Relaxed point defects in La2Sn2O7 (Fd-3m)

Each is one defect in a periodic cell, named by the atoms that it adds and removes. Nearby atoms may have rearranged, and its site needn't be the most stable one. Unless it was free, the lattice is the bulk crystal's, which may come from another functional.

One O vacancy (La16O55Sn16), relaxed in r2SCAN:
87
Lattice="0 10.7275 0 -10.7275 0 0 -10.7275 10.7275 10.7275" pbc="T T T"
La -2.684 2.68 0.002
La -10.703 5.343 0.006
Sn -5.376 5.344 0.015
La -8.049 8.053 0
Sn -8.057 2.555 0.127
O -1.372 9.391 0.845
O -6.672 3.958 0.928
O -11.582 1.341 1.341
O -4.067 1.341 1.341
O -9.377 6.705 1.341
O -6.236 6.705 1.341
O -1.802 6.705 1.341
O -4.011 8.882 1.328
O -9.428 9.824 1.309
O -9.428 3.586 1.373
O -4.011 4.527 1.354
O -12.099 4.018 1.837
O -6.672 9.451 1.754
Sn -8.057 10.855 2.555
Sn -10.755 2.7 2.7
Sn -13.401 5.393 2.69
La -8.049 5.357 2.681
La -10.703 8.066 2.676
Sn -5.376 8.065 2.667
La -2.684 10.729 2.68
La -5.248 2.759 2.759
O -4.03 6.722 3.534
O -9.428 12.1 3.586
O -14.265 4.039 4.039
O -9.878 4.041 4.041
O -6.696 4.039 4.039
O -12.069 6.231 4.035
O -6.703 7.206 4.013
O -12.068 9.395 4.014
O -8.853 9.444 3.966
O -4.515 9.408 4.001
O -6.672 11.655 3.958
O -12.099 12.565 4.018
O -9.39 6.727 4.502
O -14.738 12.081 4.527
Sn -8.047 8.076 5.333
La -10.703 10.734 5.343
Sn -5.376 10.742 5.344
Sn -10.721 5.374 5.374
La -5.387 5.388 5.388
La -13.405 8.052 5.358
Sn -13.401 13.417 5.393
La -8.049 13.409 5.357
O -6.703 9.396 6.203
O -12.069 14.762 6.231
O -14.739 6.705 6.705
O -11.583 6.705 6.705
O -7.202 6.705 6.705
O -9.39 8.908 6.682
O -14.757 9.875 6.688
O -16.963 12.068 6.705
O -12.53 12.068 6.705
O -9.377 12.068 6.705
O -14.757 14.262 6.722
O -9.39 15.229 6.727
O -12.069 9.375 7.178
O -17.431 14.741 7.206
La -16.115 8.021 8.021
Sn -10.721 8.035 8.035
Sn -13.401 10.72 8.017
La -18.776 10.728 8.053
Sn -16.103 13.395 8.065
La -10.703 13.403 8.066
Sn -18.775 16.06 8.076
La -13.405 16.085 8.052
O -14.738 12.056 8.882
O -9.39 17.41 8.908
O -17.424 9.37 9.37
O -14.265 9.37 9.37
O -9.878 9.369 9.369
O -12.099 11.572 9.391
O -19.58 14.693 9.444
O -15.243 14.729 9.408
O -12.068 14.741 9.395
O -17.431 16.931 9.396
O -12.069 17.906 9.375
O -17.399 12.482 9.451
O -20.155 12.037 9.824
O -14.757 17.415 9.875
La -15.975 10.65 10.65
Sn -10.755 10.709 10.709
Sn -13.401 18.744 10.72
